Relaxed crystal structures

FeNiP (F-43m), no spin, relaxed in r2SCAN:
{"group": "F-43m", "cell": {"a": 5.146}, "sites": [["Fe", "4a", 0, 0, 0], ["Ni", "4b", 0.5, 0.5, 0.5], ["P", "4c", 0.25, 0.25, 0.25]]}

FeNiP (Pnma), relaxed in r2SCAN:
{"group": "Pnma", "cell": {"a": 5.835, "b": 3.455, "c": 6.468}, "sites": [["Fe", "4c", 0.8568, 0.25, 0.07], ["Ni", "4c", 0.9714, 0.25, 0.6593], ["P", "4c", 0.2307, 0.25, 0.1199]]}

Co2Ni2P (P4/nmm), relaxed in r2SCAN:
{"group": "P4/nmm", "origin": 2, "cell": {"a": 3.576, "c": 8.783}, "sites": [["Ni", "2a", 0.75, 0.25, 0], ["P", "2c", 0.25, 0.25, 0.1563], ["Co", "4f", 0.75, 0.25, 0.3053], ["Ni", "2c", 0.25, 0.25, 0.5031]]}

FeNi3P2 (Pn-3m), relaxed in r2SCAN:
{"group": "Pn-3m", "origin": 2, "cell": {"a": 5.167}, "sites": [["Fe", "2a", 0.25, 0.25, 0.25], ["Ni", "6d", 0.25, 0.75, 0.75], ["P", "4b", 0, 0, 0]]}

MnNi3P2 (Pn-3m), relaxed in r2SCAN:
{"group": "Pn-3m", "origin": 2, "cell": {"a": 5.269}, "sites": [["Mn", "2a", 0.25, 0.25, 0.25], ["Ni", "6d", 0.25, 0.75, 0.75], ["P", "4b", 0, 0, 0]]}
